Relaxed point defects in BaCaAl4O8 (Imm2)

Each is one defect in a periodic cell, named by the atoms that it adds and removes. Nearby atoms may have rearranged, and its site needn't be the most stable one. Unless it was free, the lattice is the bulk crystal's, which may come from another functional.

O in place of one Ca atom (Al16Ba4Ca3O33, charge +2, atomic moments summing to 1.7 μB), loosely relaxed in r2SCAN:
56
Lattice="8.1469 0 -5.0009 -8.1469 0 -5.0009 0 9.0287 -5.0009" pbc="T T T"
O -1.538 8.942 -12.257
O 1.514 8.939 -12.252
O 1.692 6.05 -11.931
O -1.724 6.054 -11.915
Ca 4.111 8.984 -10.355
Al -1.769 3.066 -10.299
Al 1.74 3.066 -10.295
O -0.014 3.177 -10.297
Ca -4.136 8.99 -10.347
Al 1.729 6.035 -10.16
Al -1.766 6.034 -10.14
Ba -0.017 9.022 -9.974
O -0.018 6.18 -9.885
O -2.475 4.516 -9.686
O 2.44 4.521 -9.689
O -2.225 1.608 -9.469
O 2.199 1.611 -9.463
O -5.81 7.403 -9.497
O 5.794 7.396 -9.5
O -2.436 7.502 -9.479
O 2.396 7.498 -9.482
Al -2.269 1.383 -7.757
Al 2.245 1.378 -7.751
Al 5.807 7.479 -7.751
Al -5.822 7.479 -7.745
Al -2.493 7.59 -7.724
Al 2.472 7.594 -7.733
Ba -4.007 4.613 -7.49
Ba 3.983 4.597 -7.509
O -0.011 3.262 -7.318
O 3.857 1.648 -7.169
O -3.877 1.651 -7.164
O -4.164 7.571 -7.221
O 4.145 7.583 -7.233
O -6.263 3 -7.045
O 6.234 3.003 -7.049
O -1.775 6.179 -7.032
O 1.786 6.177 -7.017
O -1.229 2.626 -6.808
O 1.212 2.627 -6.804
Al -1.646 5.992 -5.308
Al 1.636 5.992 -5.29
Ba -0.013 8.939 -5.135
Al -1.626 3.005 -5.006
Al 1.606 3.003 -5.002
O -2.459 4.495 -4.87
O 2.442 4.491 -4.86
O -0.008 5.971 -4.7
O -2.493 1.59 -4.484
O 2.468 1.584 -4.483
O -0.011 2.932 -4.381
Al -2.614 1.538 -2.73
Al 2.597 1.541 -2.73
Ca -0.013 4.575 -2.702
O -1.848 0.087 -2.156
O 1.838 0.086 -2.15

O in place of one Ca atom (Al16Ba4Ca3O33, charge -2), loosely relaxed in r2SCAN:
56
Lattice="8.1469 0 -5.0009 -8.1469 0 -5.0009 0 9.0287 -5.0009" pbc="T T T"
Al -2.405 7.482 -12.662
Al 2.35 7.589 -12.75
O -1.656 8.974 -12.126
O 1.697 6.155 -11.986
O -1.661 6.082 -11.928
Al 1.827 3.051 -10.294
Ca -4.008 8.964 -10.34
Al -1.563 3.049 -10.224
Al -1.595 6.027 -10.151
Al 1.709 6.066 -10.195
O 0.137 2.899 -10.026
Ba 0.039 9.027 -9.983
O 2.554 4.576 -9.839
O 0.058 6.288 -9.764
O -2.366 4.516 -9.735
O -2.245 1.617 -9.457
O -5.737 7.441 -9.504
O 2.504 7.49 -9.496
O -2.414 7.42 -9.424
O 5.766 7.469 -9.416
Al 2.439 1.522 -7.758
Al -2.409 1.411 -7.725
Ba -4.144 4.777 -7.731
Al -2.444 7.577 -7.669
Al 2.449 7.566 -7.73
O -4.088 0.965 -7.519
Ba 3.992 4.542 -7.466
O 1.553 0.057 -7.356
O 4.088 1.497 -7.179
O -4.137 7.669 -7.219
O -6.128 2.961 -7.055
O 4.088 7.356 -7.1
O -1.119 2.71 -6.974
O 1.761 2.914 -7.011
O 6.406 2.97 -6.986
O 1.712 6.187 -7.016
O -1.903 6.146 -6.884
O -2.641 2.934 -6.762
Ca 4.14 0.066 -5.263
Al 1.636 3.034 -5.292
Al 1.627 6.058 -5.307
Al -1.606 3.009 -5.172
Al -1.652 6.046 -5.183
Ba -8.093 0.057 -5.021
O 2.383 4.551 -4.817
O 0.014 6.157 -4.657
O 2.388 1.601 -4.584
O 0.048 2.957 -4.565
O -2.313 1.549 -4.457
O -5.617 1.617 -4.525
O -2.215 4.523 -4.535
Al 2.437 1.465 -2.835
Ca -0.065 4.556 -2.841
Al -2.4 1.528 -2.702
O 1.571 0.022 -2.317
O -1.663 0.03 -2.165

O in place of one Ca atom (Al16Ba4Ca3O33, charge -4), loosely relaxed in r2SCAN:
56
Lattice="8.1469 0 -5.0009 -8.1469 0 -5.0009 0 9.0287 -5.0009" pbc="T T T"
Al -2.375 7.536 -12.661
Al 2.378 7.536 -12.664
O -1.649 6.143 -11.926
O 1.662 6.139 -11.926
O 0.003 4.511 -10.527
Ca -4.071 9.026 -10.292
Ca 4.074 9.026 -10.294
Al -1.442 3.12 -10.135
Al 1.436 3.121 -10.135
Al -1.433 5.901 -10.138
Al 1.446 5.901 -10.137
O -2.469 4.514 -9.679
O 2.474 4.508 -9.679
O 2.496 7.35 -9.513
O -2.479 7.357 -9.514
O -0.003 2.332 -9.444
O 0.007 6.69 -9.447
O -5.789 7.442 -9.427
O 5.791 7.446 -9.425
Al -2.435 1.531 -7.767
Al 2.433 1.528 -7.768
Al -2.433 7.497 -7.769
Al 2.438 7.495 -7.769
Ba -4.052 4.513 -7.419
Ba 4.057 4.513 -7.418
O -1.64 0.044 -7.253
O 1.641 0.04 -7.251
O 1.639 8.98 -7.254
O -4.099 1.432 -7.198
O 4.097 1.435 -7.199
O -4.097 7.594 -7.204
O 4.101 7.591 -7.197
O -1.641 8.984 -7.249
O -6.493 2.88 -6.924
O -1.885 2.916 -6.893
O 1.882 2.913 -6.894
O 6.49 2.885 -6.924
O -1.882 6.113 -6.894
O 1.885 6.109 -6.896
Al -1.666 3.016 -5.19
Al 1.665 3.014 -5.191
Al -1.665 6.011 -5.19
Al 1.667 6.007 -5.193
Ba -0.001 0.075 -5.048
Ba 0.004 8.955 -5.037
O 0 2.963 -4.678
O 0.002 6.062 -4.682
O -2.363 4.513 -4.598
O 2.365 4.51 -4.599
O -5.661 1.668 -4.512
O 5.653 1.675 -4.511
O -2.357 1.581 -4.422
O 2.356 1.58 -4.424
Ca 0.002 4.513 -2.772
Al -2.378 1.489 -2.659
Al 2.377 1.486 -2.66

O in place of one Ca atom (Al16Ba4Ca3O33, charge +1, atomic moments summing to 0.9 μB), loosely relaxed in r2SCAN:
56
Lattice="8.1469 0 -5.0009 -8.1469 0 -5.0009 0 9.0287 -5.0009" pbc="T T T"
O -1.521 8.941 -12.285
O 1.514 8.938 -12.269
O -1.756 6.038 -11.94
O 1.726 6.035 -11.939
Ca -4.137 8.977 -10.354
Ca 4.109 8.972 -10.351
Al -1.744 3.072 -10.308
O -0.016 3.12 -10.281
Al 1.712 3.072 -10.304
Al -1.717 6.039 -10.156
Al 1.682 6.038 -10.155
Ba -0.015 9.01 -9.982
O -0.018 6.253 -9.851
O -2.467 4.528 -9.703
O 2.435 4.529 -9.7
O -2.244 1.611 -9.48
O 2.215 1.614 -9.473
O -5.812 7.401 -9.498
O 5.797 7.4 -9.508
O -2.447 7.495 -9.493
O 2.41 7.495 -9.49
Al -2.267 1.383 -7.766
Al 2.247 1.382 -7.761
Al 5.806 7.475 -7.756
Al -5.821 7.471 -7.746
Al -2.488 7.585 -7.737
Al 2.469 7.587 -7.735
Ba -3.994 4.604 -7.489
Ba 3.974 4.605 -7.497
O -0.011 3.272 -7.293
O 4.146 7.617 -7.253
O -3.865 1.641 -7.158
O 3.848 1.633 -7.158
O -4.16 7.592 -7.235
O -6.213 3.014 -7.054
O 6.188 3.016 -7.058
O -1.788 6.18 -7.023
O 1.785 6.181 -7.012
O -1.242 2.616 -6.79
O 1.222 2.611 -6.783
Al -1.639 5.989 -5.304
Al 1.626 5.99 -5.296
Ba -0.012 8.967 -5.159
Al -1.627 2.998 -4.986
Al 1.604 2.997 -4.982
O -2.46 4.492 -4.87
O 2.438 4.489 -4.857
O -0.008 5.96 -4.678
O -2.501 1.582 -4.478
O 2.474 1.578 -4.473
O -0.013 2.938 -4.363
Al -2.626 1.544 -2.721
Al 2.608 1.545 -2.717
Ca -0.012 4.563 -2.648
O -1.848 0.087 -2.167
O 1.835 0.088 -2.155

O in place of one Ca atom (Al16Ba4Ca3O33, charge -1, atomic moments summing to 0.9 μB), loosely relaxed in r2SCAN:
56
Lattice="8.1469 0 -5.0009 -8.1469 0 -5.0009 0 9.0287 -5.0009" pbc="T T T"
Al -2.374 7.495 -12.685
Al 2.339 7.58 -12.746
O -1.605 8.971 -12.18
O 1.665 6.146 -11.999
O -1.735 6.075 -11.915
Al 1.82 3.058 -10.278
Al -1.596 3.05 -10.222
Al 1.696 6.055 -10.212
Ca -4.025 8.994 -10.222
O 0.116 2.933 -10.06
Al -1.615 6.023 -10.135
Ba 0.041 0.063 -10.009
Ba 0.036 9.017 -10.014
O 2.555 4.578 -9.836
O 0.047 6.273 -9.759
O -2.391 4.515 -9.731
O -5.74 7.451 -9.504
O 2.493 7.487 -9.528
O -2.277 1.617 -9.448
O -2.42 7.432 -9.433
O 5.758 7.446 -9.431
Al 2.417 7.594 -7.78
Al -2.372 1.409 -7.72
Al 2.417 1.519 -7.746
Ba -4.148 4.794 -7.711
Al -2.446 7.567 -7.676
Ba 4.002 4.466 -7.505
O -4.076 0.987 -7.394
O 1.555 0.048 -7.339
O 4.082 1.498 -7.208
O 4.076 7.57 -7.153
O -4.143 7.657 -7.234
O -1.119 2.697 -6.964
O -6.109 2.947 -7.033
O 1.754 2.911 -6.989
O 6.389 2.968 -6.986
O 1.857 6.169 -7.002
O -1.897 6.131 -6.909
O -2.626 2.948 -6.77
Ca 4.151 0.042 -5.328
Al 1.659 3.024 -5.267
Al 1.657 6.048 -5.282
Al -1.582 3 -5.156
Al -1.648 6.034 -5.211
O 2.394 4.543 -4.793
O 0.023 6.16 -4.706
O 2.45 1.601 -4.564
O -2.307 1.544 -4.459
O -5.655 1.618 -4.511
O 0.068 2.925 -4.543
O -2.188 4.515 -4.529
Al 2.424 1.459 -2.824
Ca -0.083 4.558 -2.841
Al -2.396 1.517 -2.704
O 1.542 0.023 -2.347
O -1.681 0.02 -2.147

O in place of one Ca atom (Al16Ba4Ca3O33, charge -3, atomic moments summing to 0.9 μB), loosely relaxed in r2SCAN:
56
Lattice="8.1469 0 -5.0009 -8.1469 0 -5.0009 0 9.0287 -5.0009" pbc="T T T"
Al -2.378 7.53 -12.67
Al 2.381 7.531 -12.671
O -1.685 6.116 -11.932
O 1.692 6.114 -11.932
O 0.002 4.512 -10.456
Ca -4.072 9.027 -10.279
Ca 4.074 9.027 -10.28
Al -1.568 3.084 -10.149
Al 1.566 3.086 -10.148
Al -1.565 5.937 -10.15
Al 1.572 5.938 -10.149
O -2.533 4.511 -9.72
O 2.535 4.511 -9.717
O -0.001 2.449 -9.613
O 0.004 6.571 -9.614
O -2.471 7.378 -9.478
O 2.477 7.379 -9.477
O -5.781 7.445 -9.432
O 5.781 7.445 -9.431
Al -2.442 1.509 -7.726
Al 2.443 1.509 -7.726
Al -2.441 7.515 -7.728
Al 2.444 7.516 -7.727
Ba -4.036 4.512 -7.434
Ba 4.043 4.513 -7.432
O -1.627 0.025 -7.24
O 1.63 0.025 -7.238
O -4.104 1.427 -7.177
O 4.105 1.429 -7.178
O -4.103 7.599 -7.181
O 4.106 7.597 -7.177
O -1.626 8.999 -7.24
O 1.628 8.999 -7.24
O -6.458 2.91 -6.93
O -1.863 2.908 -6.902
O 1.863 2.907 -6.902
O 6.461 2.909 -6.93
O -1.863 6.117 -6.902
O 1.864 6.118 -6.903
Al -1.661 3.015 -5.194
Al 1.662 3.014 -5.195
Al -1.662 6.01 -5.194
Al 1.662 6.01 -5.196
Ba -0.001 0.066 -5.008
Ba 0 8.958 -5.006
O 0.001 2.937 -4.666
O 0.001 6.087 -4.668
O -2.349 4.512 -4.598
O 2.35 4.512 -4.6
O -5.673 1.644 -4.476
O 5.671 1.645 -4.476
O -2.365 1.579 -4.429
O 2.366 1.58 -4.429
Ca 0 4.513 -2.791
Al -2.379 1.494 -2.668
Al 2.38 1.495 -2.668

O in place of one Al atom (Al15Ba4Ca4O33, charge +1, atomic moments summing to 1.7 μB), loosely relaxed in r2SCAN:
56
Lattice="8.1469 0 -5.0009 -8.1469 0 -5.0009 0 9.0287 -5.0009" pbc="T T T"
O 1.622 8.989 -12.303
O -1.721 9.004 -12.15
O -1.713 6.053 -11.961
O 1.664 6.059 -12.01
Ca 4.232 8.934 -10.383
Ca -4.037 8.979 -10.38
Al -1.68 3.003 -10.163
Al 1.683 3.023 -10.167
Al -1.653 6.021 -10.201
Al 1.679 6.029 -10.247
O 0.007 2.969 -9.685
O 2.445 4.536 -9.737
O 0.022 6.073 -9.701
O -2.339 4.523 -9.596
O 2.42 7.48 -9.568
O -5.806 7.319 -9.523
O 5.913 7.411 -9.461
O -2.358 7.468 -9.49
Ca -0.089 4.566 -7.858
Al 2.408 1.445 -7.775
Al -5.769 7.469 -7.76
Al 2.404 7.55 -7.803
Al -2.407 1.487 -7.701
Al -2.417 7.515 -7.735
Al 5.753 7.488 -7.707
Ba 4.024 4.485 -7.509
O 1.607 2.982 -7.373
Ba -4.037 4.53 -7.36
O 4.062 7.5 -7.252
O -4.09 1.543 -7.213
O -4.097 7.459 -7.238
O 4.01 1.516 -7.119
O -1.773 9.026 -7.124
O -1.683 6.118 -6.972
O 1.674 6.13 -7.036
O -1.666 2.887 -6.926
O 6.378 2.94 -6.919
O -6.466 3 -6.931
Al 1.643 5.921 -5.303
Al -1.791 2.975 -5.188
Al -1.643 5.948 -5.224
Ba 0.018 0.032 -5.064
O 1.905 3.163 -5.066
O 2.638 4.416 -4.807
O -2.521 4.499 -4.772
O 0.024 5.638 -4.771
O -5.739 1.533 -4.543
O 5.795 1.541 -4.454
O 2.585 2.071 -4.493
O -2.499 1.57 -4.419
O -0.252 2.657 -4.328
Al -2.47 1.511 -2.657
Al 2.39 1.631 -2.696
Ca -0.032 4.438 -2.731
O 1.645 0.075 -2.441
Ba 0.016 0.044 -0.07

O in place of one Al atom (Al15Ba4Ca4O33, charge -1), loosely relaxed in r2SCAN:
56
Lattice="8.1469 0 -5.0009 -8.1469 0 -5.0009 0 9.0287 -5.0009" pbc="T T T"
O -1.767 8.993 -12.182
O 1.608 6.21 -12.023
O -1.669 6.092 -11.932
Ca -4.05 8.971 -10.407
Ca 4.145 8.985 -10.359
Al 1.73 6.068 -10.269
Al -1.62 2.982 -10.22
Al -1.607 5.998 -10.18
Ba 0 8.96 -10.114
Al 1.779 3.07 -9.945
O 2.62 4.638 -9.892
O 0.027 2.942 -9.735
O 0.072 6.044 -9.685
O -2.269 4.486 -9.627
O 5.816 7.391 -9.471
O 2.383 7.539 -9.531
O -5.857 7.579 -9.542
O -2.347 7.415 -9.449
Al 2.431 1.545 -7.861
O 1.777 3.138 -7.849
Ca -0.029 4.509 -7.839
Al 2.372 7.545 -7.761
Al -5.793 7.593 -7.789
Al -2.425 1.489 -7.73
Al -2.439 7.488 -7.696
Al 5.718 7.459 -7.718
Ba -4.165 4.525 -7.567
O 1.617 0.089 -7.299
O -4.125 1.532 -7.334
Ba 3.942 4.466 -7.189
O -4.129 7.521 -7.234
O 4.04 7.464 -7.233
O 4.018 1.531 -7.113
O -1.771 9.005 -7.128
O 6.432 2.9 -6.971
O 1.61 6.165 -7.011
O -1.613 2.816 -6.893
O -1.74 6.069 -6.935
O -6.457 3.017 -6.831
O 1.214 2.491 -5.168
Al -1.697 2.905 -5.155
Al -1.605 5.952 -5.183
Al 1.743 6.03 -5.237
Ba -8.096 0.041 -5.049
O 2.84 4.813 -4.774
O -5.632 1.451 -4.651
O 0.072 5.892 -4.702
O -2.24 4.435 -4.595
O 5.79 1.562 -4.482
O -2.45 1.508 -4.436
O 2.114 1.608 -4.429
O -0.023 2.634 -4.36
Ca 0.023 4.505 -2.776
Al -2.472 1.488 -2.675
Al 2.295 1.602 -2.596
O 1.626 0.024 -2.257

O in place of one Al atom (Al15Ba4Ca4O33, charge -3), loosely relaxed in r2SCAN:
56
Lattice="8.1469 0 -5.0009 -8.1469 0 -5.0009 0 9.0287 -5.0009" pbc="T T T"
O -1.693 8.989 -12.226
O -1.628 6.084 -11.96
O 1.653 6.167 -12.002
Ca -4.034 8.985 -10.368
Al 1.711 5.971 -10.251
Ca 4.06 9.019 -10.348
Al -1.588 2.967 -10.23
Al 1.756 2.959 -10.159
Al -1.571 5.979 -10.21
O 2.565 4.496 -9.949
O 0.057 2.909 -9.716
O -2.326 4.468 -9.732
O 0.074 5.934 -9.654
O -2.315 7.385 -9.466
O 2.406 7.37 -9.469
O 5.705 7.425 -9.474
O -5.775 7.578 -9.532
Al 2.465 1.525 -7.814
Al -5.733 7.542 -7.783
Al -2.431 1.466 -7.732
Ca 0.047 4.397 -7.715
Al -2.381 7.479 -7.712
Al 2.404 7.48 -7.712
Al 5.738 7.457 -7.72
O 1.793 3.064 -7.576
Ba -4.124 4.482 -7.504
O 1.693 0.034 -7.272
O -4.076 1.487 -7.176
O 4.105 1.497 -7.196
O 4.074 7.439 -7.167
O -4.069 7.486 -7.246
O -1.661 9.007 -7.24
O 1.65 8.976 -7.205
O -6.454 2.853 -6.974
O -1.747 2.889 -6.981
O 6.514 2.874 -6.984
Ba 3.91 4.405 -6.998
O -1.689 6.08 -6.915
O 1.644 6.104 -6.937
O 0.095 4.086 -5.323
Al -1.732 3.044 -5.227
Al 1.66 6.048 -5.161
Ba 0.205 0.099 -5.069
Al -1.628 6.002 -5.149
Ba -8.091 0.01 -5.037
O -0.063 2.736 -4.662
O -5.66 1.448 -4.598
O -2.419 4.525 -4.604
O 2.726 4.842 -4.581
O 0.006 6.376 -4.574
O 2.467 1.251 -4.482
O -2.41 1.574 -4.498
O 5.793 1.567 -4.486
Ca 0.128 4.428 -2.979
Al 2.411 1.452 -2.785
Al -2.393 1.492 -2.745

O in place of one Al atom (Al15Ba4Ca4O33, charge -5), loosely relaxed in r2SCAN:
56
Lattice="8.1469 0 -5.0009 -8.1469 0 -5.0009 0 9.0287 -5.0009" pbc="T T T"
O -1.617 8.95 -12.279
O -1.685 6.067 -11.922
O 1.68 6.184 -11.946
Ca -4.039 9.012 -10.38
Al -1.691 3.024 -10.184
Al -1.611 6.002 -10.179
Al 1.674 5.998 -10.224
Al 1.72 2.942 -10.051
O 2.51 4.514 -9.891
O -0.007 2.963 -9.774
O -2.35 4.529 -9.57
O 0.045 6.012 -9.621
O 5.761 7.346 -9.536
O -2.331 7.444 -9.477
O -5.653 7.482 -9.545
O 2.425 7.358 -9.433
Al 2.532 1.474 -7.857
Al 5.798 7.431 -7.787
Al -5.7 7.506 -7.795
Al -2.38 1.438 -7.699
O 1.821 3.032 -7.736
Ca 0.028 4.425 -7.689
Al 2.449 7.472 -7.682
Al -2.36 7.554 -7.717
Ba 4.042 4.436 -7.487
O 1.748 0.009 -7.27
O -4.049 1.439 -7.252
O 4.189 1.422 -7.339
Ba -4.045 4.474 -7.321
O -4.038 7.46 -7.216
O 4.129 7.459 -7.22
O 1.683 8.962 -7.208
O -1.613 2.811 -6.973
O -1.601 6.182 -6.959
O -6.354 2.825 -6.883
O 6.219 3.023 -6.882
O 1.735 6.071 -6.902
Ca 4.1 0.043 -5.394
O -0.217 4.394 -5.447
Al -1.543 3.101 -5.176
Al -1.429 5.86 -5.196
Ba 0.182 0.092 -5.06
Al 1.613 5.987 -5.125
O -2.72 1.714 -4.701
O -2.582 4.537 -4.718
O -5.754 1.361 -4.633
O 2.442 1.275 -4.506
O 5.799 1.559 -4.459
O 0.064 6.571 -4.44
O 2.414 4.722 -4.276
O -0.538 2.268 -3.889
Ca 0.426 4.231 -3.143
Al -2.185 1.641 -2.979
Al 2.424 1.447 -2.795
O -1.606 0.059 -2.339
Ba 0.016 0.034 -0.099

O in place of one Al atom (Al15Ba4Ca4O33, charge +2, atomic moments summing to 0.8 μB), loosely relaxed in r2SCAN:
56
Lattice="8.1469 0 -5.0009 -8.1469 0 -5.0009 0 9.0287 -5.0009" pbc="T T T"
O 1.635 8.979 -12.317
O -1.722 9.01 -12.163
O 1.674 6.039 -12.02
O -1.721 6.053 -11.97
Ca 4.263 8.877 -10.399
Ca -4.007 8.957 -10.383
Al 1.665 6.034 -10.254
Al -1.704 3.011 -10.166
Al 1.661 3.036 -10.168
Al -1.676 6.023 -10.21
Ba 0.003 9.027 -10.078
O -0.013 2.968 -9.68
O 2.419 4.542 -9.726
O 0.004 6.061 -9.72
O -2.378 4.53 -9.604
O 2.421 7.475 -9.575
O -5.787 7.31 -9.524
O 5.917 7.404 -9.466
O -2.355 7.477 -9.494
Ca -0.1 4.577 -7.87
Al 2.427 1.416 -7.803
Al -5.76 7.454 -7.76
Al 2.412 7.545 -7.813
Al -2.403 1.495 -7.709
Al -2.404 7.514 -7.74
Al 5.757 7.491 -7.714
Ba 4.071 4.504 -7.577
O 1.592 2.958 -7.373
Ba -4.001 4.544 -7.289
O 4.065 7.508 -7.262
O -4.08 1.562 -7.193
O -4.085 7.444 -7.247
O 4.009 1.527 -7.113
O -1.777 9.024 -7.112
O -1.668 6.116 -6.977
O 1.697 6.108 -7.046
O -1.661 2.892 -6.932
O 6.388 2.944 -6.923
O -6.482 3.007 -6.933
Al 1.614 5.971 -5.323
Al -1.786 2.977 -5.197
Al -1.635 5.947 -5.229
O 1.941 3.178 -5.037
O -2.525 4.499 -4.789
O 0.027 5.628 -4.769
O 2.582 4.38 -4.724
O -5.736 1.55 -4.558
O 5.762 1.548 -4.463
O 2.547 2.112 -4.481
O -2.464 1.57 -4.412
O -0.222 2.693 -4.351
Ca -0.059 4.474 -2.705
Al -2.462 1.511 -2.646
Al 2.398 1.612 -2.605
O 1.645 0.067 -2.437
Ba -0.007 0.043 -0.038

O in place of one Al atom (Al15Ba4Ca4O33, charge -2, atomic moments summing to 0.9 μB), loosely relaxed in r2SCAN:
56
Lattice="8.1469 0 -5.0009 -8.1469 0 -5.0009 0 9.0287 -5.0009" pbc="T T T"
O -1.735 9.008 -12.173
O 1.612 6.173 -12.04
O -1.692 6.084 -11.936
Ca 4.178 8.954 -10.365
Al 1.704 6.05 -10.284
Ca -4.097 9.013 -10.349
Al -1.66 2.998 -10.197
Al -1.598 6.018 -10.188
Al 1.76 3.046 -9.916
O 2.597 4.615 -9.919
O -0.002 2.936 -9.757
O 0.067 6.033 -9.666
O -2.271 4.516 -9.598
O -2.337 7.442 -9.466
O 2.407 7.489 -9.54
O -5.909 7.59 -9.549
O 5.829 7.416 -9.449
O 1.729 3.194 -7.863
Ca -0.08 4.526 -7.814
Al 2.376 7.543 -7.776
Al -5.828 7.583 -7.794
Al -2.43 1.499 -7.686
Al 2.336 1.575 -7.703
Al -2.45 7.517 -7.72
Al 5.727 7.482 -7.691
Ba -4.153 4.53 -7.492
O 1.55 0.047 -7.285
O -4.146 7.529 -7.276
O -4.111 1.523 -7.223
Ba 3.927 4.476 -7.174
O 4.039 7.505 -7.226
O 3.988 1.518 -7.105
O 1.614 6.174 -7.003
O -1.663 2.866 -6.896
O 6.35 2.925 -6.941
O -1.75 6.119 -6.931
O -6.445 2.957 -6.839
O 1.93 2.236 -5.506
Al -1.634 5.963 -5.176
Al 1.718 6.03 -5.228
Al -1.696 2.936 -5.127
Ba -8.1 0.074 -5.046
Ba 0.034 0.086 -5.049
O 2.85 4.858 -4.734
O 0.045 5.867 -4.718
O -2.359 4.474 -4.648
O -5.71 1.429 -4.546
O 2.49 1.423 -4.48
O -2.555 1.547 -4.449
O 5.76 1.58 -4.442
O -0.122 2.653 -4.41
Ca 0.046 4.352 -2.862
Al -2.514 1.516 -2.694
Al 2.344 1.584 -2.653
O 1.603 0.031 -2.325
O -1.793 0.009 -2.141

O in place of one Al atom (Al15Ba4Ca4O33, charge -4, atomic moments summing to 0.9 μB), loosely relaxed in r2SCAN:
56
Lattice="8.1469 0 -5.0009 -8.1469 0 -5.0009 0 9.0287 -5.0009" pbc="T T T"
O -1.648 8.967 -12.275
O -1.637 6.076 -11.942
O 1.675 6.204 -11.946
Ca -4.058 8.934 -10.417
Al -1.659 3.024 -10.177
Al -1.6 6.001 -10.196
Al 1.691 5.982 -10.225
Al 1.722 2.945 -10.066
Ba 0.223 8.987 -10.13
O 2.521 4.499 -9.913
O 0.006 2.94 -9.709
O -2.37 4.528 -9.628
O 0.053 5.99 -9.631
O -5.673 7.489 -9.564
O -2.318 7.447 -9.487
O 5.757 7.375 -9.548
O 2.432 7.348 -9.433
Al 2.556 1.502 -7.84
Al 5.806 7.43 -7.8
Al -5.696 7.509 -7.814
Al -2.409 1.447 -7.727
O 1.841 3.044 -7.687
Ca 0.058 4.43 -7.689
Al -2.35 7.546 -7.721
Al 2.449 7.454 -7.683
Ba 4.043 4.445 -7.429
Ba -4.071 4.488 -7.365
O 1.781 0.023 -7.288
O 4.21 1.503 -7.279
O -4.066 1.458 -7.222
O 4.137 7.416 -7.218
O -4.036 7.493 -7.245
O 1.724 8.944 -7.153
O -1.669 2.834 -6.997
O -1.6 6.172 -6.967
O -6.448 2.803 -6.901
O 6.375 3.026 -6.9
O 1.728 6.058 -6.905
Ca 4.078 0.02 -5.375
O -0.218 4.391 -5.425
Al -1.556 3.201 -5.258
Al -1.446 5.893 -5.199
Al 1.591 5.985 -5.129
O -2.592 4.559 -4.714
O -5.655 1.412 -4.62
O -2.632 1.718 -4.622
O 2.393 1.257 -4.486
O 5.773 1.572 -4.481
O 0.05 6.568 -4.422
O 2.379 4.727 -4.267
O -0.666 2.139 -4.066
Ca 0.362 4.337 -3.089
Al -2.213 1.614 -2.854
Al 2.405 1.435 -2.777
O -1.607 0.047 -2.3
Ba 0.038 0.024 -0.065

Ba in place of one O atom (Al16Ba5Ca4O31, charge +2), loosely relaxed in r2SCAN:
56
Lattice="8.1469 0 -5.0009 -8.1469 0 -5.0009 0 9.0287 -5.0009" pbc="T T T"
O 1.669 6.132 -12.015
O -1.64 6.156 -12.014
Al -1.657 6.036 -10.267
Al 1.689 6.021 -10.26
Ca -3.991 8.995 -10.291
Ca 4.013 8.963 -10.335
Al -1.65 3.033 -10.189
Al 1.668 3.038 -10.171
O -2.42 4.543 -9.773
O 2.466 4.535 -9.764
O 0.014 6.102 -9.702
Ba 0.034 8.897 -9.679
O 0.005 3.121 -9.542
O -2.384 7.419 -9.482
O 2.421 7.408 -9.484
O -5.75 7.478 -9.475
O 5.773 7.497 -9.455
O -2.369 1.606 -9.404
O 2.348 1.644 -9.305
Ca -0.07 4.833 -7.81
Al -2.792 1.549 -7.701
Al -5.689 7.537 -7.714
Al -2.409 7.5 -7.734
Al 2.427 7.487 -7.738
Al 5.694 7.547 -7.699
Ba 0 1.507 -7.633
Al 2.751 1.596 -7.573
Ba -4.163 4.58 -7.544
Ba 4.183 4.584 -7.513
O -1.523 8.975 -7.366
O 1.562 8.973 -7.358
O -4.036 7.437 -7.173
O -1.989 0.084 -7.067
O 4.358 1.497 -7.069
O 4.047 7.434 -7.145
O 1.971 0.05 -7.039
O -4.329 1.541 -7.003
O -2.031 2.995 -7
O 1.658 6.116 -6.962
O -6.651 2.904 -6.919
O 6.663 2.908 -6.936
O -1.678 6.14 -6.908
Al 1.846 2.962 -5.392
Ba 0.017 8.798 -5.36
O 0.068 2.931 -5.265
Al -1.696 3.037 -5.269
Al 1.705 6.021 -5.197
Al -1.656 6.048 -5.146
O 2.4 4.495 -4.731
O 0.032 6.104 -4.693
O -2.257 4.522 -4.57
O -2.276 1.611 -4.456
O 2.385 1.598 -4.422
Ca 0.009 4.567 -2.885
Al -2.206 1.527 -2.714
Al 2.244 1.532 -2.69

Ba in place of one O atom (Al16Ba5Ca4O31, charge +4), loosely relaxed in r2SCAN:
56
Lattice="8.1469 0 -5.0009 -8.1469 0 -5.0009 0 9.0287 -5.0009" pbc="T T T"
Al -2.384 7.604 -12.665
Al 2.361 7.604 -12.664
O -1.649 6.137 -12.019
O 1.625 6.139 -12.016
Al -1.693 5.792 -10.299
Al 1.666 5.792 -10.296
Ca -3.979 8.821 -10.251
Ca 3.952 8.822 -10.249
O -2.745 4.386 -9.999
O 2.715 4.384 -9.996
Ba -0.013 8.973 -10.03
O -0.014 5.396 -9.72
Ba -0.013 2.816 -9.475
O -2.303 7.224 -9.482
O 2.276 7.223 -9.479
O -5.814 7.499 -9.423
O 5.79 7.5 -9.425
Al -2.414 7.538 -7.764
Al 2.391 7.535 -7.76
Ba -4.049 4.777 -7.691
Ba 4.026 4.779 -7.694
Al -2.59 1.606 -7.555
Al 2.564 1.607 -7.553
O 1.604 9.027 -7.384
O -4.077 7.614 -7.264
O 4.054 7.615 -7.265
Ca -0.01 4.902 -7.228
O -1.872 0.115 -7.014
O 1.851 0.114 -7.009
O -1.678 3.016 -7.007
O 1.652 3.016 -7.002
O -4.271 1.88 -6.862
O 4.246 1.883 -6.864
O -1.776 6.188 -6.875
O 1.758 6.182 -6.871
O -6.644 2.774 -6.768
O 6.619 2.776 -6.768
Al -5.299 2.746 -5.577
Al 5.273 2.748 -5.579
Ba -0.013 8.679 -5.365
Al -1.668 3.002 -5.222
Al 1.64 3 -5.218
Al -1.746 6.026 -5.116
Al 1.724 6.023 -5.111
O -0.012 5.946 -4.834
O -0.015 2.853 -4.665
O -2.369 4.488 -4.641
O 2.336 4.484 -4.625
O -2.54 1.659 -4.488
O 2.507 1.652 -4.486
O -5.587 1.585 -4.316
O 5.557 1.587 -4.317
Ca -0.007 4.483 -2.855
Al -2.291 1.549 -2.772
Al 2.265 1.546 -2.77
O -1.625 0.002 -2.391
